Relaxed structures: amorphous Al63Mg29Ta8 oxide

A learned potential made each cell by melting and quenching, and set its density. DFT then relaxed only the atoms.

A cell of the glass (Al21Mg9O48Ta3), relaxed in r2SCAN:
81
Lattice="9.8711 0 0 0 9.8711 0 0 0 9.8711" pbc="T T T"
O 2.547 5.659 0.122
O 3.307 0.087 0.329
O 7.898 2.509 0.269
O 0.016 4.506 0.347
Al 1.783 3.992 0.369
O 9.837 0.016 0.54
O 5.126 2.826 0.491
O 1.462 2.275 0.581
Al 6.588 1.652 1.126
O 5.233 8.348 1.121
O 7.568 5.383 1.191
Ta 8.578 3.821 1.5
Al 0.677 1.192 1.622
Mg 6.059 6.562 1.567
Mg 8.715 8.604 1.618
Al 2.991 5.938 1.933
Al 3.093 9.232 1.895
O 4.695 5.309 1.996
Al 5.073 3.604 2.08
O 2.175 4.36 2.124
O 2.544 7.631 2.077
O 7.066 0.317 2.337
O 9.367 2.149 2.508
O 6.706 2.956 2.515
O 1.852 0.385 2.701
Al 5.759 9.063 2.668
O 9.513 7.399 2.948
O 4.27 9.857 3.1
O 4.041 2.771 3.21
O 9.336 4.415 3.294
O 6.416 7.558 3.288
Al 3.096 1.314 3.778
Al 2.787 3.998 3.799
Mg 1.493 7.624 3.787
Mg 7.266 1.567 3.932
O 2.799 5.925 3.949
Al 9.138 6.048 3.949
O 1.749 2.564 4.149
Al 0.029 2.864 4.144
Al 6.639 6.981 4.927
O 8.888 1.649 4.998
O 7.737 5.55 4.996
O 6.241 0.77 5.39
O 0.239 6.274 5.397
O 3.302 0.966 5.529
O 3.424 4.1 5.509
O 1.786 8.438 5.521
Al 3.589 5.827 5.562
O 5.181 6.528 5.746
O 0.29 3.622 5.899
O 7.624 8.05 5.853
Al 4.8 0.853 6.539
Mg 2.186 3.022 6.486
Al 7.202 9.569 6.451
Al 2.054 9.773 6.621
Al 9.375 1.961 6.665
Ta 8.859 5.016 6.659
Al 1.083 7.196 6.737
O 2.671 6.357 7.01
O 1.135 1.39 7.156
O 8.329 3.211 7.392
O 5.739 9.336 7.42
O 8.411 0.485 7.591
O 5.286 2.21 7.603
Mg 5.87 6.425 7.599
O 3.44 0.132 7.798
O 0.181 5.939 7.81
O 0.841 8.663 7.815
O 7.555 5.64 7.861
O 4.796 4.972 8.333
Mg 7.132 1.985 8.367
O 2.747 3.269 8.579
Al 3.43 6.04 8.573
Al 4.523 3.32 8.711
O 4.548 7.414 8.737
Al 9.344 9.189 8.825
Mg 2.24 1.331 8.986
Ta 4.8 9.24 9.187
Mg 8.787 6.075 9.396
O 8.385 7.942 9.633
O 6.232 0.545 9.667

A cell of the glass (Al20Mg10O45Ta2), relaxed in r2SCAN:
77
Lattice="9.6732 0 0 0 9.6732 0 0 0 9.6732" pbc="T T T"
O 7.191 6.642 0.161
O 0.641 8.815 0.29
O 4.185 3.864 0.426
O 1.602 3.859 0.502
Al 3.471 5.581 0.579
Al 5.716 7.629 0.613
Mg 8.343 8.335 0.724
Al 0.733 0.812 0.787
Al 0.664 5.245 0.93
O 1.976 6.401 1.2
Al 2.888 2.957 1.303
O 2.311 1.315 1.45
Mg 6.638 4.955 1.4
O 4.809 6.327 1.416
O 6.484 8.835 1.645
O 7.339 2.989 1.816
O 9.154 4.872 2.16
O 9.469 1.18 2.358
O 9.19 7.657 2.614
Mg 1.557 7.52 2.772
Ta 8.87 2.906 2.897
O 3.27 3.611 2.87
O 4.731 1.316 3.141
Al 5.852 9.595 3.088
O 6.888 5.867 3.194
Mg 2.772 0.862 3.42
Al 8.552 6.202 3.367
Mg 5.068 6.379 3.811
Mg 9.072 9.274 3.802
O 0.714 3.52 4.015
O 2.248 6.078 3.976
O 4.907 8.398 3.978
O 1.533 9.124 4.048
O 7.244 0.349 4.061
Al 4.549 2.807 4.09
Al 2.348 4.209 4.314
O 7.981 2.825 4.528
O 4.884 4.527 4.564
O 9.39 5.945 4.911
O 2.973 2.461 4.981
Al 7.085 1.435 5.419
Al 1.331 6.338 5.482
O 5.639 2.404 5.58
Mg 9.065 4.12 5.598
Al 4.702 8.576 5.738
O 9.192 8.929 5.751
Al 1.314 9.13 5.89
Al 5.887 4.143 5.964
O 4.549 6.879 6.043
O 3.331 9.643 6.088
O 2.267 4.926 6.171
Al 2.846 1.609 6.53
O 7.412 4.706 6.543
O 6.112 9.36 6.576
O 1.59 7.559 6.718
O 1.189 1.028 6.802
O 8.072 1.316 6.849
Al 3.714 5.734 6.983
Al 7.937 8.951 7.021
O 0.054 3.611 7.331
O 7.893 7.185 7.333
O 4.889 4.456 7.38
Al 9.535 1.898 7.59
O 3.105 2.586 7.939
Mg 1.737 4.123 8.114
Ta 7.959 5.59 8.247
Al 5.859 0.017 8.398
Al 4.678 3.132 8.553
O 2.953 5.891 8.57
O 5.677 1.724 8.789
Mg 1.503 7.409 8.804
O 7.563 9.34 8.784
O 0.071 5.825 9.024
O 4.835 8.454 9.047
O 7.047 4.181 9.193
O 9.421 1.767 9.347
Mg 7.441 2.249 9.604

A cell of the glass (Al21Mg9O48Ta3), relaxed in r2SCAN:
81
Lattice="9.8711 0 0 0 9.8711 0 0 0 9.8711" pbc="T T T"
Al 8.024 7.081 0.349
Mg 0.283 4.94 0.351
O 2.219 5.682 0.454
O 3.667 8.084 0.597
O 4.251 3.524 0.714
Mg 0.379 1.901 0.877
O 6.615 6.135 0.965
O 1.915 0.607 1.058
Al 2.931 6.829 1.553
O 8.874 7.737 1.75
O 8.637 1.268 2.238
O 9.739 5.212 2.161
O 6.387 3.082 2.309
Al 4.608 2.921 2.361
O 6.053 8.495 2.397
Al 5.903 6.747 2.464
Al 2.212 1.221 2.647
O 1.414 2.789 2.558
O 4.212 6.194 2.622
O 4.033 1.194 2.726
Mg 7.963 9.234 2.67
O 1.844 7.524 2.819
Al 0.089 6.842 2.958
Al 5.083 9.691 3.251
Al 0.625 4.153 3.401
Ta 7.629 2.29 3.484
O 6.542 0.638 3.832
O 4.047 3.682 3.83
O 1.39 0.278 3.903
O 6.221 6.121 4.105
O 9.115 3.341 4.181
Al 4.567 5.31 4.3
O 0.796 5.725 4.287
O 9.022 8.12 4.288
Al 2.658 7.684 4.432
O 4.144 8.76 4.508
O 8.747 1.057 5.104
O 6.703 2.855 5.216
O 3.208 6.18 5.207
Ta 0.268 9.475 5.214
Mg 7.48 6.902 5.448
O 1.506 3.535 5.466
Mg 6.794 0.957 5.827
Al 9.845 2.54 5.758
Mg 3.462 3.009 5.777
O 1.576 8.187 5.76
Al 1.463 5.309 5.899
O 4.849 4.664 6.078
O 6.652 8.665 6.207
Al 4.839 8.949 6.2
O 4.797 0.857 6.385
O 0.876 1.086 6.538
Al 6.432 3.992 6.527
O 0.068 5.865 6.798
O 7.287 5.493 6.888
O 8.848 3.261 7.033
Al 4.068 5.952 7.103
O 9.268 8.908 7.25
O 4.388 7.681 7.293
O 2.455 5.318 7.513
Al 7.548 9.049 7.743
O 7.18 0.877 7.792
O 3.559 2.861 7.84
Al 8.747 5.029 7.808
Mg 0.722 7.382 7.898
Al 4.903 1.645 8.027
Al 0.456 0.319 8.081
O 6.182 3.042 8.08
Al 8.057 2.375 8.413
O 1.63 9.047 8.668
O 4.678 5.509 8.784
O 4.352 0.46 9.148
O 9.366 1.324 9.111
O 9.233 6.342 9.148
O 7.075 8.114 9.117
Ta 3.007 4.169 9.207
Mg 5.131 7.518 9.224
O 8.224 3.976 9.334
O 1.353 3.392 9.589
Mg 6.17 4.423 9.775
Al 2.925 9.558 9.795

A cell of the glass (Al21Mg10O49Ta3), relaxed in r2SCAN:
83
Lattice="9.9481 0 0 0 9.9481 0 0 0 9.9481" pbc="T T T"
Al 2.535 1.385 0.24
O 3.247 5.132 0.191
Ta 5.332 9.364 0.446
Ta 8.224 1.299 0.589
Mg 5.98 3.45 0.744
Mg 1.37 5.946 0.832
O 9.843 2.448 0.904
Al 8.337 8.04 0.963
Mg 5.794 6.207 1.109
O 6.468 1.664 1.321
Al 1.223 8.669 1.424
O 3.413 2.459 1.488
O 6.994 9.072 1.478
O 1.572 0.476 1.608
Al 3.379 4.201 1.722
O 7.663 6.618 1.97
O 2.348 7.509 2.041
O 9.648 7.984 2.182
O 4.495 9.56 2.198
O 5.108 4.481 2.274
Al 0.477 1.726 2.418
O 1.857 4.722 2.418
O 8.867 0.904 2.507
Mg 4.691 1.552 2.77
O 4.965 6.914 2.881
Al 3.69 8.105 2.942
Mg 7.233 0.091 3.175
Ta 8.479 6.961 3.647
O 0.792 2.688 3.947
Al 5.424 5.561 3.918
O 6.268 1.5 4.05
Al 1.2 4.524 4.006
O 9.571 5.383 4.309
O 7.259 8.374 4.35
O 3.689 1.627 4.425
O 2.904 8.679 4.403
O 7.162 5.647 4.469
O 9.711 7.885 4.921
O 4.66 4.3 5.014
O 2.174 5.541 5.12
Al 3.169 0.2 5.32
Al 7.316 1.882 5.341
O 8.507 3.126 5.287
Mg 1.66 7.508 5.427
O 8.666 0.701 5.46
Al 0.116 1.956 5.544
O 4.917 6.783 5.516
Al 4.595 2.598 5.562
Al 8.326 4.796 5.577
Al 5.731 8.318 5.83
Al 8.677 8.935 5.882
O 1.574 0.757 5.964
Al 3.728 5.525 5.954
O 4.687 9.687 6.25
O 6.142 2.377 6.556
O 7.181 8.494 6.822
O 3.555 2.344 7.001
O 0.496 2.773 7.072
O 8.025 5.082 7.284
O 2.234 7.843 7.273
Al 1.913 1.796 7.484
O 9.505 8.942 7.472
O 3.647 5.27 7.637
Mg 5.075 1.228 7.943
Mg 6.765 3.632 8.079
Al 1.157 8.83 8.247
Al 7.963 8.907 8.407
O 1.67 0.507 8.721
Al 3.574 3.911 8.742
Mg 3.222 6.89 8.76
O 6.586 0.045 8.961
O 5.098 3.088 8.999
Mg 0.118 3.341 9.025
Al 8.278 5.666 9.005
O 8.111 2.465 9.055
O 2.171 2.851 9.096
O 7.962 7.376 9.311
O 4.051 0.547 9.603
O 9.859 5.219 9.59
O 6.845 4.96 9.778
O 1.312 7.885 9.761
O 4.844 7.659 9.867
O 8.967 9.569 9.928

A cell of the glass (Al22Mg10O48Ta2), relaxed in r2SCAN:
82
Lattice="9.8746 0 0 0 9.8746 0 0 0 9.8746" pbc="T T T"
Al 1.698 4.731 0.091
O 6.111 1.371 0.179
O 7.573 3.898 0.402
O 0.072 5.066 0.467
O 5.079 7.976 0.464
Al 2.7 1.991 0.612
O 1.071 8.483 0.566
Al 0.264 0.19 0.774
O 8.048 6.931 0.788
Ta 3.368 8.682 0.783
Mg 7.894 1.983 0.943
O 5.435 5.426 1.27
Al 6.389 7.059 1.419
O 4.063 2.716 1.468
Al 9.484 7.691 1.471
O 1.482 1.207 1.631
Al 8.773 4.4 1.627
Al 5.336 1.474 1.738
O 2.605 4.985 1.669
O 9 9.377 1.941
Al 4.253 4.38 2.125
O 4.296 0.056 2.183
O 9.368 2.807 2.161
O 2.96 7.603 2.224
O 6.669 2.08 2.696
O 0.268 6.579 2.681
Al 1.973 6.281 2.765
O 7.785 4.863 3.019
O 6.748 7.788 2.97
Al 0.715 1.99 3.113
Al 6.709 3.601 3.709
O 4.915 3.987 3.704
Mg 8.311 9.566 3.791
O 1.965 2.975 3.859
Al 3.963 9.511 3.921
Mg 8.803 6.135 4.216
O 2.276 9.485 4.221
O 0.017 0.882 4.332
O 2.49 5.777 4.389
Al 6.281 7.823 4.642
O 4.497 7.915 4.575
O 4.687 0.953 4.83
O 9.546 8.076 4.848
Mg 3.79 2.687 4.854
Al 1.622 4.297 4.991
O 9.826 4.663 5.19
O 6.9 9.385 5.207
O 7.137 3.557 5.397
Al 3.406 6.87 5.529
Ta 0.902 9.405 5.511
O 7.246 6.691 5.565
Al 5.764 0.469 6.254
O 2.62 3.634 6.295
Al 8.697 3.755 6.252
O 2.047 7.691 6.339
Mg 8.569 7.817 6.627
Mg 6.473 5.294 6.75
O 4.439 6.025 6.684
O 2.016 0.47 6.948
O 9.328 9.612 6.895
O 9.616 2.439 6.981
O 4.957 9.017 7.18
O 6.987 1.318 7.422
O 4.445 1.54 7.405
Mg 1.616 2.356 7.447
O 8.158 4.719 7.539
Al 8.736 1.124 7.748
Mg 3.619 4.533 7.714
Al 3.516 0.03 7.819
Al 1.615 7.229 8.042
O 9.769 7.153 8.043
Mg 4.954 7.394 8.234
Al 5.73 2.043 8.478
O 5.263 3.759 8.573
O 2.319 5.707 8.664
O 6.414 6.212 8.672
O 3.038 8.211 8.72
Mg 8.651 5.872 8.973
O 2.113 3.125 9.301
O 9.171 1.058 9.48
O 3.262 0.573 9.628
Al 6.215 4.77 9.637

A cell of the glass (Al21Mg10O49Ta3), relaxed in r2SCAN:
83
Lattice="9.9481 0 0 0 9.9481 0 0 0 9.9481" pbc="T T T"
Ta 4.808 7.987 0.124
O 4.948 5.936 0.228
O 6.159 2.385 0.432
O 3.453 3.245 0.375
Mg 2.109 9.262 0.559
O 8.527 0.9 0.845
O 1.35 1.014 1.177
O 0.798 3.701 1.166
O 8.694 6.306 1.201
O 6.258 8.326 1.331
O 0.32 8.461 1.348
Al 9.073 4.454 1.448
Al 7.291 1.833 1.592
Mg 4.342 4.626 1.641
O 3.592 8.385 1.619
Al 9.815 0.275 1.789
Mg 6.946 6.558 2.098
O 2.676 5.686 2.289
O 7.889 3.364 2.392
Al 1.56 4.401 2.645
Mg 9.698 7.081 2.727
O 5.115 6.398 2.938
Al 3.527 7.115 2.858
Al 6.566 9.166 2.895
O 6.859 0.905 3.041
O 5.066 3.457 3.109
O 0.005 5.077 3.071
O 7.938 8.103 3.263
O 9.848 0.636 3.464
O 2.275 3.117 3.545
Al 6.702 3.826 3.691
O 7.174 5.489 3.904
Al 3.856 2.635 4.097
O 5.499 8.608 4.194
O 3.429 0.932 4.322
O 2.853 7.999 4.283
Mg 1.308 1.546 4.422
Mg 8.372 1.511 4.471
Al 5.934 6.643 4.622
O 0.021 7.272 4.722
Al 4.026 9.322 4.849
Al 8.472 8.151 4.93
Mg 9.792 4.871 5.034
O 6.858 2.876 5.184
O 9.895 2.784 5.277
O 1.887 5.432 5.347
Al 1.659 7.181 5.323
O 8.573 9.734 5.641
O 4.747 6.019 5.688
O 4.08 3.359 5.763
O 7.253 7.257 5.843
Al 3.424 5.005 6.067
Al 5.704 3.107 6.502
O 4.252 9.48 6.583
O 0.917 0.602 6.745
O 1.791 7.764 6.922
Al 9.879 3.004 7.012
O 9.335 4.693 6.97
Ta 9.183 0.163 7.439
Al 5.587 0.028 7.604
O 5.663 1.769 7.645
Al 7.097 7.557 7.554
Mg 2.496 9.559 7.58
O 7.219 9.308 7.716
O 8.617 1.943 7.754
O 6.019 4.304 7.792
O 3.291 5.427 7.845
O 5.519 7.262 8.227
O 1.143 3.063 8.286
Al 2.13 6.728 8.292
Al 4.992 5.564 8.409
Al 9.19 5.333 8.562
O 8.262 6.851 8.608
O 9.812 8.992 8.801
Mg 7.213 2.961 8.874
O 2.761 0.927 9.08
O 0.681 6.263 9.173
O 2.947 8.002 9.193
O 5.076 9.68 9.286
Mg 4.613 1.729 9.506
O 8.547 4.157 9.68
Ta 1.822 2.459 9.914
Al 9.473 7.544 9.876
